Relaxed structures from a DFT study of these cases:
- the reaction Ru(EtCp)(dmpd) → Ru(dmpd)* + EtCp* (Ru(EtCp)(dmpd) = (2,4-dimethylpentadienyl)(ethylcyclopentadienyl)ruthenium) on bare TiN(100)
- the reaction Ru(EtCp)(dmpd) → Ru(EtCp)* + dmpd* (Ru(EtCp)(dmpd) = (2,4-dimethylpentadienyl)(ethylcyclopentadienyl)ruthenium) on bare TiN(100)
- the reaction Ru(EtCp)(dmpd) → C14H19Ru* + H* (by C-H scission, on the surface's metal atoms; Ru(EtCp)(dmpd) = (2,4-dimethylpentadienyl)(ethylcyclopentadienyl)ruthenium) on bare TiN(100)
- the reaction Ru(EtCp)(dmpd) → C14H19Ru* + H* (by C-H scission, with the H going to the surface's N; Ru(EtCp)(dmpd) = (2,4-dimethylpentadienyl)(ethylcyclopentadienyl)ruthenium) on bare TiN(100)
- (2,4-dimethylpentadienyl)(ethylcyclopentadienyl)ruthenium adsorbed on bare TiN(100)

They can include metastable forms and reference structures, such as a clean host or a free molecule. Learned potentials proposed many of the starting structures, and made any amorphous part.

A slab (C14H20N52RuTi52), relaxed in r2SCAN+rVV10 with the first 52 atoms held:
139
Lattice="10.77 0 0 0 10.77 0 0 0 27.5" pbc="T T F"
N 0 0 6
Ti 2.071 0.414 6
N 4.142 0.828 6
Ti 6.214 1.243 6
N 8.285 1.657 6
Ti 10.356 2.071 6
N 1.657 2.485 6
Ti 3.728 2.9 6
N 5.799 3.314 6
Ti 7.87 3.728 6
N 9.942 4.142 6
Ti 1.243 4.557 6
N 3.314 4.971 6
Ti 5.385 5.385 6
N 7.456 5.799 6
Ti 9.527 6.214 6
N 0.828 6.628 6
Ti 2.9 7.042 6
N 4.971 7.456 6
Ti 7.042 7.87 6
N 9.113 8.285 6
Ti 0.414 8.699 6
N 2.485 9.113 6
Ti 4.557 9.527 6
N 6.628 9.942 6
Ti 8.699 10.356 6
Ti 0 0 8.112
N 2.071 0.414 8.112
Ti 4.142 0.828 8.112
N 6.214 1.243 8.112
Ti 8.285 1.657 8.112
N 10.356 2.071 8.112
Ti 1.657 2.485 8.112
N 3.728 2.9 8.112
Ti 5.799 3.314 8.112
N 7.87 3.728 8.112
Ti 9.942 4.142 8.112
N 1.243 4.557 8.112
Ti 3.314 4.971 8.112
N 5.385 5.385 8.112
Ti 7.456 5.799 8.112
N 9.527 6.214 8.112
Ti 0.828 6.628 8.112
N 2.9 7.042 8.112
Ti 4.971 7.456 8.112
N 7.042 7.87 8.112
Ti 9.113 8.285 8.112
N 0.414 8.699 8.112
Ti 2.485 9.113 8.112
N 4.557 9.527 8.112
Ti 6.628 9.942 8.112
N 8.699 10.356 8.112
N 0 -0.001 10.242
Ti 2.066 0.421 10.227
N 4.143 0.831 10.236
Ti 6.218 1.248 10.22
N 8.287 1.663 10.245
Ti 10.365 2.068 10.221
N 1.66 2.484 10.248
Ti 3.722 2.908 10.23
N 5.8 3.314 10.238
Ti 7.875 3.755 10.244
Ti 1.243 4.552 10.2
Ti 5.378 5.38 10.213
Ti 9.52 6.206 10.242
N 0.827 6.626 10.249
Ti 2.895 7.029 10.23
N 4.968 7.458 10.237
Ti 7.056 7.856 10.224
Ti 0.405 8.696 10.246
N 2.483 9.112 10.24
Ti 4.555 9.529 10.216
N 6.631 9.939 10.242
Ti 8.706 10.349 10.241
N 9.942 4.141 10.258
N 3.312 4.969 10.251
N 7.455 5.803 10.264
N 9.114 8.281 10.259
Ti 4.146 0.823 12.226
Ti 8.283 1.646 12.239
Ti 5.796 3.3 12.229
N 1.234 4.548 12.245
Ti 4.938 7.467 12.227
Ti 2.482 9.116 12.233
Ti 6.623 9.947 12.232
Ti 0.008 0.007 12.251
Ti 1.677 2.502 12.301
N 3.752 2.886 12.341
Ti 9.991 4.115 12.295
Ti 3.285 4.957 12.317
N 5.36 5.386 12.346
N 9.573 6.215 12.32
Ti 0.878 6.624 12.259
Ti 9.123 8.303 12.289
N 2.085 0.414 12.376
N 6.215 1.244 12.387
N 10.361 2.069 12.353
N 7.87 3.714 12.424
Ti 7.379 5.837 12.39
N 2.904 7.052 12.383
N 7.011 7.887 12.351
N 0.423 8.697 12.397
N 4.555 9.532 12.381
N 8.698 10.359 12.404
Ru 8.833 5.598 14.261
H 0.915 0.653 14.522
H 8.733 8.323 14.541
C 2.65 4.583 14.773
H 3.71 4.828 14.807
H 6.225 4.836 14.76
H 2.694 2.346 14.89
H 9.686 2.271 14.911
C 2.106 3.256 14.857
C 1.6 5.483 15.036
H 6.402 6.626 15.043
C 9.271 7.483 15.05
H 10.343 7.714 14.953
C 6.89 5.65 15.054
H 1.703 6.557 15.145
C 0.74 3.351 15.172
C 0.417 4.739 15.254
C 0.416 0.836 15.481
C 10.583 2.232 15.543
H 10.423 0.071 15.631
H 10.302 5.125 15.772
H 7.549 3.212 16.055
C 7.82 5.359 16.122
H 1.184 0.696 16.246
C 8.866 7.538 16.498
H 10.221 2.41 16.561
C 7.744 4.003 16.784
H 8.72 9.648 16.856
C 8.214 6.485 16.998
H 8.669 3.761 17.31
C 9.207 8.763 17.284
H 10.284 8.959 17.26
H 6.933 3.982 17.523
H 7.938 6.446 18.052
H 8.894 8.676 18.325

A slab (C14H20N52RuTi52), relaxed in r2SCAN+rVV10 with the first 52 atoms held:
139
Lattice="10.77 0 0 0 10.77 0 0 0 27.5" pbc="T T F"
N 0 0 6
Ti 2.071 0.414 6
N 4.142 0.828 6
Ti 6.214 1.243 6
N 8.285 1.657 6
Ti 10.356 2.071 6
N 1.657 2.485 6
Ti 3.728 2.9 6
N 5.799 3.314 6
Ti 7.87 3.728 6
N 9.942 4.142 6
Ti 1.243 4.557 6
N 3.314 4.971 6
Ti 5.385 5.385 6
N 7.456 5.799 6
Ti 9.527 6.214 6
N 0.828 6.628 6
Ti 2.9 7.042 6
N 4.971 7.456 6
Ti 7.042 7.87 6
N 9.113 8.285 6
Ti 0.414 8.699 6
N 2.485 9.113 6
Ti 4.557 9.527 6
N 6.628 9.942 6
Ti 8.699 10.356 6
Ti 0 0 8.112
N 2.071 0.414 8.112
Ti 4.142 0.828 8.112
N 6.214 1.243 8.112
Ti 8.285 1.657 8.112
N 10.356 2.071 8.112
Ti 1.657 2.485 8.112
N 3.728 2.9 8.112
Ti 5.799 3.314 8.112
N 7.87 3.728 8.112
Ti 9.942 4.142 8.112
N 1.243 4.557 8.112
Ti 3.314 4.971 8.112
N 5.385 5.385 8.112
Ti 7.456 5.799 8.112
N 9.527 6.214 8.112
Ti 0.828 6.628 8.112
N 2.9 7.042 8.112
Ti 4.971 7.456 8.112
N 7.042 7.87 8.112
Ti 9.113 8.285 8.112
N 0.414 8.699 8.112
Ti 2.485 9.113 8.112
N 4.557 9.527 8.112
Ti 6.628 9.942 8.112
N 8.699 10.356 8.112
Ti 2.078 0.403 10.226
Ti 10.353 2.067 10.215
N 1.659 2.485 10.239
Ti 3.741 2.891 10.214
Ti 7.859 3.711 10.213
N 9.938 4.141 10.234
Ti 1.242 4.563 10.215
N 3.313 4.975 10.236
Ti 5.385 5.406 10.218
N 7.455 5.805 10.228
Ti 9.522 6.213 10.216
N 0.831 6.632 10.229
Ti 2.917 7.064 10.228
Ti 7.014 7.9 10.225
N 9.112 8.29 10.236
Ti 0.427 8.702 10.229
Ti 4.574 9.525 10.247
Ti 8.677 10.361 10.231
N 10.768 10.768 10.246
N 4.144 0.824 10.281
Ti 6.215 1.211 10.313
N 8.283 1.653 10.275
N 5.798 3.314 10.255
N 4.967 7.462 10.258
N 2.494 9.117 10.251
N 6.628 9.936 10.28
Ti 1.65 2.492 12.226
Ti 9.945 4.151 12.224
Ti 3.293 4.971 12.219
Ti 7.473 5.809 12.218
Ti 0.822 6.624 12.217
Ti 9.129 8.282 12.218
Ti 0.01 10.764 12.239
Ti 4.109 0.826 12.345
N 6.214 1.234 12.28
Ti 8.315 1.663 12.337
N 3.689 2.93 12.328
Ti 5.788 3.376 12.312
N 7.893 3.764 12.326
N 2.887 7.026 12.336
N 7.067 7.836 12.279
Ti 2.482 9.111 12.283
N 2.071 0.424 12.405
N 10.351 2.072 12.397
N 1.24 4.557 12.386
N 5.382 5.378 12.371
N 9.533 6.214 12.374
Ti 4.951 7.448 12.373
N 0.411 8.696 12.384
N 4.555 9.521 12.369
N 8.716 10.342 12.372
Ti 6.633 9.906 12.514
Ru 6.146 1.595 14.146
H 2.234 7.977 14.249
H 7.025 5.87 14.518
H 8.295 7.117 14.74
C 4.898 7.466 14.852
C 6.258 7.858 14.92
C 6.682 9.183 14.891
H 8.604 4.048 15.033
H 4.724 6.393 14.951
H 5.855 4.389 15.121
C 7.301 6.791 15.052
C 2.604 8.476 15.139
H 5.95 9.952 15.095
H 7.708 9.415 15.16
C 5.943 3.374 15.476
H 9.265 2.518 15.587
H 3.806 2.713 15.565
C 3.864 8.279 15.559
C 4.85 2.494 15.733
C 7.16 2.704 15.824
C 8.533 3.296 15.828
H 1.878 8.991 15.757
H 7.368 6.489 16.102
C 5.382 1.281 16.252
C 6.799 1.41 16.307
H 4.803 0.423 16.548
H 7.492 0.654 16.643
C 4.227 8.718 16.956
H 5.233 9.13 17.018
C 8.882 3.931 17.177
H 9.873 4.389 17.152
H 8.155 4.701 17.444
H 3.51 9.434 17.361
H 4.214 7.831 17.599
H 8.871 3.181 17.969

A slab (C14H20N52RuTi52), relaxed in r2SCAN+rVV10 with the first 52 atoms held:
139
Lattice="10.77 0 0 0 10.77 0 0 0 27.5" pbc="T T F"
N 0 0 6
Ti 2.071 0.414 6
N 4.142 0.828 6
Ti 6.214 1.243 6
N 8.285 1.657 6
Ti 10.356 2.071 6
N 1.657 2.485 6
Ti 3.728 2.9 6
N 5.799 3.314 6
Ti 7.87 3.728 6
N 9.942 4.142 6
Ti 1.243 4.557 6
N 3.314 4.971 6
Ti 5.385 5.385 6
N 7.456 5.799 6
Ti 9.527 6.214 6
N 0.828 6.628 6
Ti 2.9 7.042 6
N 4.971 7.456 6
Ti 7.042 7.87 6
N 9.113 8.285 6
Ti 0.414 8.699 6
N 2.485 9.113 6
Ti 4.557 9.527 6
N 6.628 9.942 6
Ti 8.699 10.356 6
Ti 0 0 8.112
N 2.071 0.414 8.112
Ti 4.142 0.828 8.112
N 6.214 1.243 8.112
Ti 8.285 1.657 8.112
N 10.356 2.071 8.112
Ti 1.657 2.485 8.112
N 3.728 2.9 8.112
Ti 5.799 3.314 8.112
N 7.87 3.728 8.112
Ti 9.942 4.142 8.112
N 1.243 4.557 8.112
Ti 3.314 4.971 8.112
N 5.385 5.385 8.112
Ti 7.456 5.799 8.112
N 9.527 6.214 8.112
Ti 0.828 6.628 8.112
N 2.9 7.042 8.112
Ti 4.971 7.456 8.112
N 7.042 7.87 8.112
Ti 9.113 8.285 8.112
N 0.414 8.699 8.112
Ti 2.485 9.113 8.112
N 4.557 9.527 8.112
Ti 6.628 9.942 8.112
N 8.699 10.356 8.112
N 10.767 0.002 10.246
Ti 2.067 0.41 10.23
N 4.142 0.83 10.241
Ti 6.218 1.253 10.228
N 8.284 1.663 10.248
Ti 10.344 2.097 10.231
N 1.653 2.486 10.24
Ti 3.724 2.9 10.229
N 5.805 3.318 10.245
Ti 7.895 3.756 10.241
Ti 1.204 4.56 10.216
N 3.313 4.972 10.236
Ti 5.418 5.389 10.219
N 7.458 5.8 10.236
Ti 9.51 6.187 10.242
Ti 2.895 7.041 10.23
N 4.973 7.456 10.242
Ti 7.057 7.846 10.231
Ti 0.409 8.683 10.234
N 2.484 9.11 10.242
Ti 4.559 9.529 10.23
N 6.632 9.94 10.244
Ti 8.701 10.355 10.238
N 9.939 4.142 10.261
N 0.822 6.626 10.261
N 9.115 8.278 10.251
Ti 4.14 0.83 12.238
Ti 1.657 2.484 12.237
Ti 5.79 3.315 12.239
Ti 3.318 4.978 12.216
Ti 4.973 7.458 12.237
Ti 2.485 9.107 12.241
Ti 6.631 9.948 12.236
Ti 0 10.765 12.237
Ti 8.284 1.663 12.255
N 1.26 4.56 12.286
N 5.366 5.381 12.341
N 9.52 6.212 12.331
Ti 0.826 6.619 12.299
N 7.035 7.891 12.347
Ti 9.115 8.283 12.266
N 2.071 0.413 12.39
N 6.209 1.245 12.387
N 10.36 2.056 12.352
N 3.725 2.904 12.393
N 7.873 3.723 12.388
Ti 7.44 5.797 12.423
N 2.905 7.039 12.378
N 0.419 8.7 12.371
N 4.558 9.529 12.39
N 8.698 10.358 12.393
Ti 9.966 4.147 12.499
H 7.255 5.94 14.161
H 1.994 4.16 14.533
C 10.513 4.099 14.632
H 8.727 7.303 14.636
H 8.539 1.95 14.729
H 10.247 8.364 14.678
H 1.278 8.284 14.864
C 1.097 4.105 15.136
H 7.72 4.361 15.1
C 9.652 7.584 15.143
H 2.665 7.182 15.246
H 6.926 2.049 15.48
C 1.647 7.479 15.491
C 7.986 2.276 15.622
C 9.696 4.056 15.829
C 8.23 3.769 15.863
Ru 0.138 5.942 15.882
H 8.364 1.663 16.444
C 1.121 4.079 16.558
H 7.596 6.689 16.552
C 9.571 7.5 16.562
H 7.809 4.056 16.832
C 1.328 7.429 16.885
C 10.537 4.064 16.988
H 2.001 4.081 17.186
C 8.252 7.235 17.232
H 3.201 6.539 17.437
C 10.755 7.533 17.36
H 7.76 8.182 17.475
C 2.406 7.13 17.892
H 10.192 4.032 18.014
H 8.366 6.664 18.156
H 2.856 8.064 18.243
H 10.616 7.363 18.425
H 2.022 6.592 18.76

A slab (C14H20N52RuTi52), relaxed in r2SCAN+rVV10 with the first 52 atoms held:
139
Lattice="10.77 0 0 0 10.77 0 0 0 27.5" pbc="T T F"
N 0 0 6
Ti 2.071 0.414 6
N 4.142 0.828 6
Ti 6.213 1.243 6
N 8.285 1.657 6
Ti 10.356 2.071 6
N 1.657 2.485 6
Ti 3.728 2.9 6
N 5.799 3.314 6
Ti 7.87 3.728 6
N 9.941 4.142 6
Ti 1.243 4.557 6
N 3.314 4.971 6
Ti 5.385 5.385 6
N 7.456 5.799 6
Ti 9.527 6.213 6
N 0.828 6.628 6
Ti 2.9 7.042 6
N 4.971 7.456 6
Ti 7.042 7.87 6
N 9.113 8.285 6
Ti 0.414 8.699 6
N 2.485 9.113 6
Ti 4.557 9.527 6
N 6.628 9.941 6
Ti 8.699 10.356 6
Ti 0 0 8.112
N 2.071 0.414 8.112
Ti 4.142 0.828 8.112
N 6.213 1.243 8.112
Ti 8.285 1.657 8.112
N 10.356 2.071 8.112
Ti 1.657 2.485 8.112
N 3.728 2.9 8.112
Ti 5.799 3.314 8.112
N 7.87 3.728 8.112
Ti 9.941 4.142 8.112
N 1.243 4.557 8.112
Ti 3.314 4.971 8.112
N 5.385 5.385 8.112
Ti 7.456 5.799 8.112
N 9.527 6.213 8.112
Ti 0.828 6.628 8.112
N 2.9 7.042 8.112
Ti 4.971 7.456 8.112
N 7.042 7.87 8.112
Ti 9.113 8.285 8.112
N 0.414 8.699 8.112
Ti 2.485 9.113 8.112
N 4.557 9.527 8.112
Ti 6.628 9.941 8.112
N 8.699 10.356 8.112
N 0.002 0 10.235
Ti 2.078 0.431 10.232
Ti 6.2 1.25 10.231
N 8.285 1.656 10.238
Ti 10.364 2.075 10.212
Ti 7.868 3.725 10.226
N 9.945 4.144 10.237
Ti 1.26 4.541 10.226
Ti 5.379 5.375 10.23
N 7.457 5.799 10.236
Ti 9.532 6.215 10.22
N 0.83 6.624 10.24
Ti 2.897 7.04 10.218
N 4.971 7.454 10.239
Ti 7.044 7.872 10.223
N 9.114 8.285 10.238
Ti 0.414 8.698 10.226
N 2.483 9.115 10.242
Ti 4.554 9.526 10.217
N 6.625 9.944 10.239
Ti 8.697 10.356 10.225
N 4.142 0.828 10.274
N 1.66 2.484 10.28
Ti 3.721 2.895 10.255
N 5.796 3.313 10.254
N 3.317 4.97 10.272
Ti 8.285 1.647 12.233
Ti 9.934 4.15 12.23
Ti 7.463 5.814 12.226
Ti 0.817 6.627 12.24
Ti 4.978 7.46 12.232
Ti 9.116 8.286 12.234
Ti 2.481 9.096 12.235
Ti 6.634 9.94 12.234
Ti 10.765 10.765 12.222
N 2.065 0.387 12.342
Ti 4.139 0.797 12.322
N 10.344 2.064 12.327
N 3.735 2.895 12.281
Ti 5.847 3.321 12.287
N 1.229 4.57 12.323
Ti 3.307 5.002 12.32
N 6.227 1.235 12.361
Ti 1.654 2.499 12.401
N 7.879 3.732 12.39
N 5.4 5.404 12.354
N 9.528 6.221 12.376
N 2.903 7.035 12.407
N 7.044 7.871 12.393
N 0.414 8.699 12.396
N 4.557 9.527 12.401
N 8.698 10.355 12.392
H 0.96 3.195 14.249
H 1.443 1.438 14.284
Ru 3.723 2.962 14.317
H 6.707 3.819 14.515
C 1.621 2.439 14.716
H 6.095 0.496 14.777
H 8.101 2.056 14.785
C 5.775 3.589 15.02
H 1.64 5.053 14.995
H 0.295 6.333 15.126
H 4.788 5.602 15.157
C 4.792 4.557 15.428
C 0.679 5.352 15.399
H 8.422 0.497 15.559
C 7.833 1.413 15.635
C 6.338 1.106 15.653
C 5.479 2.34 15.669
C 1.138 2.327 16.101
C 3.879 3.908 16.296
C 0 4.592 16.28
H 0.515 0.301 16.369
H 2.254 0.515 16.429
C 4.303 2.541 16.436
H 6.093 0.501 16.531
H 8.15 1.952 16.53
H 9.233 6.09 16.509
H 8.647 4.42 16.606
C 1.307 0.969 16.728
C 0.423 3.279 16.753
H 3.027 4.356 16.784
C 9.474 5.088 16.866
H 3.841 1.802 17.07
H 0.032 3.004 17.732
H 1.25 1 17.817
H 9.526 5.112 17.958
